Ca3Mg2Li2P4 (P-3m1)

Ca3Mg2Li2P4 was modelled from Ca3Mg2Cu2P4 (P-3m1; itself a constructed crystal) by replacing Cu by Li.

Method
We optimised the atoms and lattice with plane-wave r2SCAN in VASP, keeping the symmetry. We then ran G0W0@HSE06 (VASP) on the result. For comparison we relaxed it with PBEsol (VASP).

Computing times, on virtual CPUs of a shared Intel Xeon server
Method | k-points | One run
r2SCAN (VASP) | 8×8×2 | not given
PBEsol (VASP) | 8×8×2 | not given
rSCAN (Quantum ESPRESSO) | 8×8×2 | 6 min on 6 CPUs
PBE0 (Quantum ESPRESSO) | 4×4×1 | 3.9 min on 8 CPUs
HSE06 (Quantum ESPRESSO) | 4×4×1 | 4.1 min on 8 CPUs
G0W0@HSE06 (VASP) | 4×4×1 | not given
evGW0@r2SCAN (VASP) | 4×4×1 | not given
G0W0+BSE (VASP) | 8×8×2 | not given
One run is the wall time to compute the 11-atom cell from scratch, at fixed geometry with those k-points, plus any analysis of its bands, orbitals and charges, which differs between methods. The time of a method with +BSE in its name includes its semilocal bands and screening, but not the run whose gap it borrows.

The G0W0@HSE06 gap is rough, as its basis and k-mesh aren't fully converged. The formation energy's elemental references include orthorhombic P. Optical values are for the mean permittivity over polarisations, from direct transitions, broadened by 0.1 eV or more, and lack excitons, local fields and phonons. They have a k-mesh of their own (12×12×4), which can leave them a few per cent off. For G0W0@HSE06 they come from the transitions of r2SCAN, all moved by the difference between the direct gaps, which can jump by a few tenths of an eV where that gap changes its k-point or its bands. The onset of absorption is not the band gap. In tests on known crystals, it was typically 23% too low in PBEsol and 8% too low in r2SCAN. In tests on transparent crystals, the index at 589 nm was typically 11% too high in PBEsol and 6% too high in r2SCAN.

Structure
The crystal is trigonal (P-3m1). Its primitive cell in extended XYZ format, in Å:
11
Lattice="4.2359 0 0 -2.118 3.6684 0 0 0 14.3644" pbc="T T T"
Mg 0 2.446 6.245
Mg 2.118 1.223 8.12
P 0 2.446 1.85
P 2.118 1.223 12.514
P 0 2.446 8.889
P 2.118 1.223 5.475
Ca 0 0 0
Ca 0 0 3.729
Ca 0 0 10.636
Li 0 2.446 12.537
Li 2.118 1.223 1.827

Stability
At 0 K, PBEsol finds no imaginary vibration at the zone centre.

Properties
Band gap (eV): r2SCAN gives 1.55, G0W0@HSE06 gives 2.51, PBEsol gives 0.99
Formation energy (eV/atom): r2SCAN gives −1.160, PBEsol gives −1.006
Volume per atom (Å³): r2SCAN gives 20.29, PBEsol gives 19.82
Onset of strong absorption (10 per μm), in eV: r2SCAN gives 2.69, G0W0@HSE06 gives 3.60, PBEsol gives 2.24
Reflectance at 589 nm (%): r2SCAN gives 27.0, G0W0@HSE06 gives 21.4, PBEsol gives 36.1

In r2SCAN the gap is indirect; the valence edge is mainly P p; the conduction edge is mainly Ca d. The self-consistent evGW0@r2SCAN in the program VASP gives a band gap of 2.53 eV. Excitons were added by the Bethe-Salpeter equation (G0W0+BSE, in VASP), on r2SCAN bands moved rigidly to the gap of G0W0@HSE06. The equation's k-mesh and limited bands can put its refractive index 5% off, or 10% near the absorption edge. Too narrow a borrowed gap puts the excitons too low by as much, and an index too high. In G0W0+BSE, the mean refractive index at 589 nm is 2.97.